Relaxed surfaces of NdCoSi (P213)

Miller indices refer to the conventional cell with roughly a = 6.1 Å. A slab's termination, or an adsorbate's site, needn't be the most stable one. Unless it was free, the lattice is the bulk crystal's, which may come from another functional.

A (110) slab (12 Co, 12 Nd and 12 Si atoms), relaxed in r2SCAN+rVV10 with the first 14 atoms held:
36
Lattice="6.0863 0 0 0 8.6073 0 0 0 28.1565" pbc="T T F"
Nd 3.901 6.455 11.789
Nd 0.858 4.304 12.064
Nd 2.185 0.939 13.002
Si 3.996 3.5 13.002
Co 0.469 7.119 13.002
Co 5.617 2.152 13.666
Si 5.133 0 13.806
Si 2.09 6.455 14.35
Co 2.574 4.304 14.491
Si 0.953 2.956 15.154
Nd 5.228 5.517 15.154
Co 3.512 7.944 15.154
Nd 3.901 2.152 16.093
Nd 0.858 0 16.367
Nd 0.972 0.345 7.971
Si 3.937 7.824 8.662
Nd 2.197 5.183 8.763
Co 5.738 6.748 9.155
Co 0.302 2.796 9.371
Si 5.231 4.659 9.391
Si 2.296 2.235 10.036
Co 2.434 8.594 10.046
Nd 5.134 1.101 10.849
Co 3.813 3.68 10.757
Si 0.909 7.216 10.88
Nd 2.091 5.354 17.308
Si 3.952 7.847 17.276
Co 0.77 2.775 17.4
Si 5.339 4.22 18.12
Co 5.478 6.469 18.111
Si 2.188 1.796 18.766
Co 3.345 3.66 18.785
Co 2.695 8.315 19.002
Nd 5.24 1.273 19.394
Si 0.894 7.239 19.494
Nd 4.015 6.11 20.186

A (210) slab (16 Co, 16 Nd and 16 Si atoms), relaxed in r2SCAN+rVV10 with the first 22 atoms held:
48
Lattice="6.0863 0 0 0 13.6093 0 0 0 25.9879" pbc="T T F"
Co 2.574 1.571 11.004
Si 0.953 0.082 11.207
Nd 2.185 7.015 11.249
Nd 0.858 10.504 11.423
Si 2.09 3.657 11.551
Si 5.133 5.87 11.715
Nd 3.901 12.632 11.843
Nd 5.228 2.512 12.017
Si 3.996 9.444 12.059
Co 5.617 7.956 12.262
Co 3.512 4.814 12.784
Co 0.469 12.878 13.204
Co 2.574 9.736 13.726
Si 0.953 8.248 13.929
Nd 2.185 1.571 13.971
Nd 0.858 5.06 14.145
Si 2.09 11.822 14.273
Si 5.133 0.426 14.437
Nd 3.901 7.188 14.565
Nd 5.228 10.677 14.739
Si 3.996 4.001 14.781
Co 5.617 2.512 14.984
Co 0.488 9.955 7.98
Si 0.883 5.414 8.532
Co 2.341 7.026 8.502
Nd 2.247 12.263 8.535
Nd 0.946 2.18 8.868
Si 2.275 9.178 8.891
Si 5.293 11.406 8.974
Nd 3.867 4.477 9.206
Nd 5.245 7.965 9.249
Si 3.981 1.308 9.278
Co 5.64 13.491 9.528
Co 3.66 10.381 10.079
Co 0.358 4.585 10.465
Co 3.402 13.108 15.523
Co 0.617 7.311 15.909
Co 2.597 4.201 16.46
Si 0.938 2.775 16.71
Nd 2.202 9.728 16.739
Nd 0.824 13.215 16.782
Si 2.249 6.286 17.014
Nd 3.989 1.903 17.12
Si 5.318 8.514 17.097
Nd 5.29 5.429 17.453
Co 5.384 10.666 17.486
Si 3.926 12.278 17.456
Co 3.531 7.737 18.008

A (211) slab (20 Co, 20 Nd and 20 Si atoms), relaxed in r2SCAN+rVV10 with the first 21 atoms held:
60
Lattice="8.6073 0 0 0 10.5417 0 0 0 28.1026" pbc="T T F"
Si 0.804 4.064 11.882
Co 4.967 2.028 12.729
Nd 7.669 10.046 12.888
Si 5.652 7.578 13.125
Si 4.304 4.064 13.275
Nd 2.152 1.486 13.589
Co 2.152 4.458 13.589
Si 2.152 8.891 13.589
Nd 0 6.533 13.747
Co 5.792 5.542 13.972
Nd 7.394 3.019 14.131
Co 4.304 9.056 14.065
Si 5.107 0.55 14.367
Co 0.663 9.056 15.214
Nd 3.365 6.533 15.373
Si 1.348 4.064 15.609
Si 0 0.55 15.759
Co 6.455 0.945 16.074
Si 6.455 5.377 16.074
Nd 6.455 8.514 16.074
Nd 4.304 3.019 16.232
Co 4.841 9.114 8.082
Nd 0 3.145 8.215
Si 5.428 4.097 8.324
Si 4.393 0.714 8.476
Si 2.326 5.48 8.728
Nd 2.408 8.699 8.664
Co 4.398 5.898 8.838
Co 2.174 1.016 8.879
Co 6.041 2.168 9.071
Nd 7.305 10.083 9.187
Si 5.42 7.671 9.597
Co 0.669 5.138 10.019
Nd 3.264 2.991 10.321
Si 0.135 7.213 10.578
Si 1.268 0.426 10.736
Co 8.599 2.266 10.801
Nd 6.5 5.012 10.985
Si 6.451 1.864 11.179
Co 6.801 8.064 11.256
Nd 4.289 10.07 11.379
Co 1.258 8.899 11.478
Nd 3.12 6.498 11.645
Co 1.405 2.052 16.536
Co 0.009 5.524 16.627
Nd 3.055 10.058 16.607
Si 0.753 7.59 16.889
Co 4.975 5.563 17.736
Nd 7.698 3.034 17.836
Si 5.63 0.687 18.073
Si 4.208 7.567 18.335
Si 2.173 1.847 18.589
Nd 2.277 5.072 18.573
Co 2.068 8.094 18.58
Co 5.835 9.071 18.554
Nd 0.042 10.046 18.619
Nd 7.195 6.586 19.016
Co 4.268 2.052 19.08
Si 5.167 4.016 19.252
Nd 3.811 9.942 20.099

A (221) slab (24 Co, 24 Nd and 24 Si atoms), relaxed in r2SCAN+rVV10 with the first 27 atoms held:
72
Lattice="8.6073 0 0 4.3036 12.9109 0 0 0 27.5312" pbc="T T F"
Co 4.967 7.615 11.656
Si 5.107 1.616 11.818
Nd 4.304 4.708 11.915
Nd 7.394 9.233 12.228
Si 6.455 12.28 12.453
Co 1.489 4.029 12.671
Nd 10.759 7.669 12.671
Co 8.607 12.69 12.747
Si 9.955 10.941 12.832
Si 8.607 2.42 12.954
Co 6.455 2.923 12.983
Nd 7.669 5.647 13.243
Co 0.663 0.442 13.685
Si 5.107 7.354 13.846
Nd 4.304 10.446 13.944
Nd 3.091 2.06 14.257
Si 2.152 5.107 14.482
Nd 6.455 0.496 14.7
Co 10.096 9.767 14.699
Co 4.304 5.517 14.776
Si 5.652 3.768 14.861
Si 8.607 8.158 14.983
Co 6.455 8.661 15.012
Nd 7.669 11.385 15.271
Co 9.271 6.18 15.714
Si 0.804 0.181 15.875
Nd 8.607 3.273 15.973
Si 9.497 2.943 7.991
Nd 8.525 6.115 8.1
Nd 11.653 10.792 8.38
Si 6.459 0.784 8.518
Co 8.619 1.086 8.57
Co 5.726 5.445 8.707
Nd 6.44 9.176 8.801
Si 5.643 12.319 8.808
Si 4.171 3.821 8.866
Co 2.05 4.481 8.892
Nd 3.441 7.031 9.248
Si 9.407 8.88 9.583
Co 4.991 1.932 9.665
Nd 8.63 12.045 10.04
Nd 7.274 3.438 10.091
Si 6.442 6.585 10.401
Co 8.621 7.034 10.548
Nd 2.154 1.936 10.592
Co 5.826 11.128 10.626
Si 9.914 5.211 10.837
Si 4.259 9.581 10.908
Co 10.721 10.118 10.876
Nd 11.984 12.849 11.279
Nd 3.118 7.769 16.238
Nd 6.481 6.297 16.539
Si 10.762 10.802 16.556
Co 5.785 2.68 16.772
Si 5.695 9.581 16.894
Co 4.275 11.293 16.892
Si 4.316 1.071 17.135
Co 2.123 1.407 17.144
Nd 3.39 4.223 17.505
Co 9.116 11.865 17.555
Si 9.24 5.889 17.921
Nd 8.613 8.903 17.944
Nd 7.225 0.654 18.249
Si 6.577 3.808 18.421
Co 2.549 6.918 18.666
Co 6.023 8.36 18.711
Nd 6.565 12.089 18.66
Si 1.167 2.405 18.792
Co 8.59 4.179 19.099
Co 6.758 5.933 19.079
Si 4.668 6.665 19.172
Nd 3.716 9.541 19.207

A (311) slab (24 Co, 24 Nd and 24 Si atoms), relaxed in r2SCAN+rVV10 with the first 28 atoms held:
72
Lattice="8.6073 0 0 4.3036 14.2736 0 0 0 26.5305" pbc="T T F"
Co 9.271 4.093 11.43
Co 5.792 11.23 11.43
Nd 8.607 12.244 11.382
Si 6.455 0.321 11.636
Co 8.607 0.4 12.134
Nd 6.455 3.409 12.182
Si 8.607 6.003 12.322
Co 6.455 6.337 12.7
Si 0.804 2.353 12.786
Si 9.955 9.49 12.786
Nd 3.091 4.825 12.983
Nd 11.972 11.961 12.983
Nd 4.304 8.352 13.217
Co 4.967 0.2 13.265
Co 10.096 7.337 13.265
Si 6.455 10.701 13.471
Co 8.607 10.781 13.969
Nd 6.455 13.79 14.017
Si 4.304 2.11 14.157
Co 2.152 2.444 14.535
Si 5.652 5.597 14.621
Si 9.411 12.734 14.621
Nd 7.394 0.932 14.818
Nd 7.669 8.069 14.818
Co 5.792 3.444 15.1
Nd 8.607 4.459 15.052
Co 4.967 10.581 15.1
Si 2.152 6.809 15.306
Si 6.374 7.832 8.147
Nd 6.487 10.839 8.346
Co 8.696 11.963 8.469
Co 8.429 8.2 8.643
Si 8.772 14.17 8.64
Si 5.599 2.985 9.226
Si 9.516 10.064 9.198
Co 6.866 13.377 9.305
Nd 7.563 5.404 9.414
Nd 11.575 12.482 9.363
Co 6.064 0.952 9.583
Co 4.817 7.842 9.596
Nd 8.756 1.634 9.682
Si 2.179 4.214 9.896
Co 4.31 4.511 10.006
Nd 10.751 7.318 10.27
Si 4.43 9.805 10.481
Co 10.908 10.201 10.915
Si 5.098 6.256 11.037
Si 5.586 13.371 11.014
Nd 3.405 1.586 11.094
Nd 7.396 8.642 11.154
Nd 10.774 9.897 15.81
Co 4.282 6.812 15.856
Si 4.28 12.501 15.936
Si 1.434 1.621 16.44
Si 5.051 8.787 16.423
Co 10.763 13.015 16.366
Nd 3.407 4.146 16.6
Nd 7.513 11.302 16.73
Nd 4.382 0.558 16.849
Co 5.836 13.695 16.906
Co 9.299 6.65 16.976
Si 6.485 2.908 17.136
Co 8.634 2.947 17.521
Nd 6.589 6.112 17.701
Si 8.609 8.584 17.879
Co 6.433 8.995 18.054
Si 9.476 4.845 18.164
Si 10.182 12.198 18.282
Nd 8.091 0.382 18.351
Nd 2.891 7.523 18.385
Co 10.217 10.017 18.465
Nd 4.42 10.985 18.495

A (310) slab (24 Co, 24 Nd and 24 Si atoms), relaxed in r2SCAN+rVV10 with the first 31 atoms held:
72
Lattice="6.0863 0 0 0 19.2465 0 0 0 27.6109" pbc="T T F"
Nd 0.858 7.156 11.609
Si 0.953 10.342 11.846
Co 0.469 15.028 11.783
Co 2.574 11.845 11.856
Co 5.617 4.515 12.08
Si 3.996 6.017 12.089
Co 3.512 1.331 12.152
Nd 3.901 9.203 12.326
Si 2.09 13.832 12.692
Nd 2.185 17.199 12.869
Nd 5.228 12.633 12.991
Si 5.133 16 13.168
Nd 0.858 1.382 13.534
Co 0.469 9.254 13.708
Si 0.953 4.568 13.771
Co 2.574 6.071 13.78
Si 3.996 0.243 14.014
Co 5.617 17.988 14.005
Co 3.512 14.804 14.077
Nd 3.901 3.429 14.251
Si 2.09 8.058 14.617
Nd 2.185 11.425 14.793
Nd 5.228 6.859 14.916
Si 5.133 10.226 15.093
Nd 0.858 14.855 15.459
Co 0.469 3.48 15.633
Co 2.574 0.297 15.705
Si 0.953 18.041 15.695
Co 5.617 12.214 15.929
Si 3.996 13.716 15.939
Co 3.512 9.03 16.002
Nd 0.932 18.361 7.871
Si 0.874 2.448 8.006
Co 2.308 4.077 8.248
Co 0.414 7.083 8.24
Co 5.656 16.166 8.279
Si 4.009 17.571 8.352
Nd 3.829 1.449 8.583
Si 2.264 6.186 8.889
Nd 2.228 9.336 9.033
Nd 5.244 4.895 9.1
Si 5.268 8.472 9.368
Co 0.316 1.415 9.821
Nd 0.942 12.889 9.812
Co 2.507 17.683 9.931
Si 0.952 16.096 9.957
Co 5.674 10.461 10.141
Si 3.997 11.875 10.131
Co 3.679 7.198 10.23
Nd 3.972 15.028 10.372
Si 2.017 0.39 10.829
Nd 2.205 3.724 10.934
Nd 5.234 18.403 11.116
Si 5.134 2.545 11.242
Nd 3.936 17.007 16.16
Si 2.109 2.276 16.509
Nd 2.147 5.566 16.827
Nd 5.213 1.219 16.853
Si 5.165 4.389 17.04
Nd 0.843 9.014 17.297
Co 5.426 6.491 17.618
Co 2.602 13.508 17.625
Si 0.904 12.148 17.677
Co 0.872 17.118 17.729
Co 3.453 3.316 17.853
Si 3.897 8.017 17.893
Nd 4.014 11.179 17.949
Si 2.139 15.45 18.388
Nd 2.121 0.138 18.681
Nd 5.204 14.736 18.674
Si 5.284 17.971 18.842
Co 3.271 17.228 18.914

A (201) slab (16 Co, 16 Nd and 16 Si atoms), relaxed in r2SCAN+rVV10 with the first 22 atoms held:
48
Lattice="6.0863 0 0 0 13.6093 0 0 0 25.8991" pbc="T T F"
Si 2.09 8.592 10.826
Co 3.512 10.258 11.118
Nd 3.901 13.226 11.118
Nd 2.185 2.932 11.292
Co 5.617 4.293 11.537
Co 2.574 6.595 11.64
Nd 5.228 7.956 11.885
Co 0.469 0.629 12.059
Nd 0.858 11.271 12.059
Si 5.133 2.296 12.351
Si 0.953 5.526 12.695
Si 3.996 10.805 13.204
Si 2.09 0.426 13.548
Co 3.512 2.093 13.84
Nd 3.901 5.06 13.84
Nd 2.185 8.376 14.014
Co 5.617 9.736 14.259
Co 2.574 12.039 14.362
Nd 5.228 13.399 14.607
Nd 0.858 3.105 14.781
Co 0.469 6.073 14.781
Si 5.133 7.739 15.073
Si 3.974 13.497 8.051
Si 2.217 3.185 8.215
Co 3.549 4.898 8.484
Nd 3.877 7.795 8.508
Nd 2.111 11.08 8.638
Co 2.384 1.097 8.767
Co 5.632 12.379 8.815
Nd 5.242 2.526 9.064
Co 0.466 8.721 9.344
Nd 0.909 5.863 9.389
Si 5.112 10.399 9.597
Si 0.89 0.032 9.998
Si 4.049 5.39 10.502
Si 1.005 10.941 15.397
Si 3.933 2.69 15.901
Si 2.069 5.932 16.302
Nd 3.952 10.469 16.51
Co 3.509 7.61 16.555
Nd 2.199 0.196 16.835
Co 5.427 1.625 17.132
Co 2.589 3.952 17.084
Nd 5.154 5.251 17.261
Nd 0.834 8.536 17.391
Co 0.506 11.433 17.415
Si 5.26 13.146 17.684
Si 0.931 2.835 17.848

A (311) slab (24 Co, 24 Nd and 24 Si atoms), relaxed in r2SCAN+rVV10 with the first 29 atoms held:
72
Lattice="8.6073 0 0 4.3036 14.2736 0 0 0 26.5305" pbc="T T F"
Co 6.455 14.122 11.344
Si 5.652 3.002 11.43
Si 9.411 10.138 11.43
Nd 7.669 5.473 11.627
Nd 11.698 12.61 11.627
Co 5.792 0.849 11.91
Nd 8.607 1.864 11.861
Co 4.967 7.986 11.91
Si 2.152 4.213 12.116
Co 4.304 4.293 12.613
Nd 10.759 7.302 12.662
Si 4.304 9.896 12.801
Co 10.759 10.23 13.179
Si 5.107 6.246 13.265
Si 5.652 13.382 13.265
Nd 3.365 1.581 13.462
Nd 7.394 8.717 13.462
Co 9.271 4.093 13.745
Co 5.792 11.23 13.745
Nd 8.607 12.244 13.696
Si 6.455 0.321 13.951
Co 8.607 0.4 14.449
Nd 6.455 3.409 14.497
Si 8.607 6.003 14.636
Co 6.455 6.337 15.014
Si 0.804 2.353 15.1
Si 9.955 9.49 15.1
Nd 3.091 4.825 15.297
Nd 11.972 11.961 15.297
Si 5.62 10.738 7.922
Nd 7.522 5.911 8.134
Nd 7.424 13.172 8.145
Co 0.583 1.371 8.3
Co 5.961 8.599 8.277
Nd 8.453 9.504 8.358
Si 10.74 12.025 8.575
Co 4.265 12.223 8.751
Nd 6.561 0.882 8.995
Si 8.721 3.338 9.124
Si 10.079 6.901 9.541
Co 6.605 3.818 9.579
Nd 2.961 2.256 9.744
Si 5.065 14.028 9.7
Nd 3.416 9.363 9.763
Co 9.113 11.854 9.966
Co 1.503 4.758 10.083
Nd 4.316 5.666 10.113
Si 6.443 8.026 10.302
Co 8.642 8.185 10.653
Nd 6.42 11.152 10.898
Si 8.612 13.826 10.913
Nd 4.272 8.323 15.532
Co 4.97 0.127 15.599
Co 9.962 7.38 15.691
Si 6.436 10.687 15.763
Co 8.575 10.679 16.289
Nd 6.464 13.836 16.404
Si 4.329 2.042 16.497
Co 2.21 2.632 16.696
Si 9.365 12.61 16.867
Si 5.65 5.777 16.963
Nd 7.263 0.961 17.054
Co 5.815 3.579 17.089
Nd 7.66 8.149 17.133
Nd 8.609 4.542 17.241
Co 5.028 10.66 17.459
Si 2.194 6.886 17.618
Co 4.252 6.838 18.25
Nd 10.819 10.145 18.193
Si 4.213 12.521 18.221
Si 4.98 8.803 18.52
Co 10.756 13.017 18.476
